Relaxed crystal structures

Fe4Co (Cmmm), relaxed in r2SCAN:
{"group": "Cmmm", "cell": {"a": 4.027, "b": 20.138, "c": 2.838}, "sites": [["Fe", "2a", 0, 0, 0], ["Fe", "4i", 0, 0.2007, 0], ["Co", "4i", 0, 0.4005, 0], ["Fe", "2c", 0.5, 0, 0.5], ["Fe", "4j", 0, 0.0997, 0.5], ["Fe", "4j", 0, 0.3017, 0.5]]}
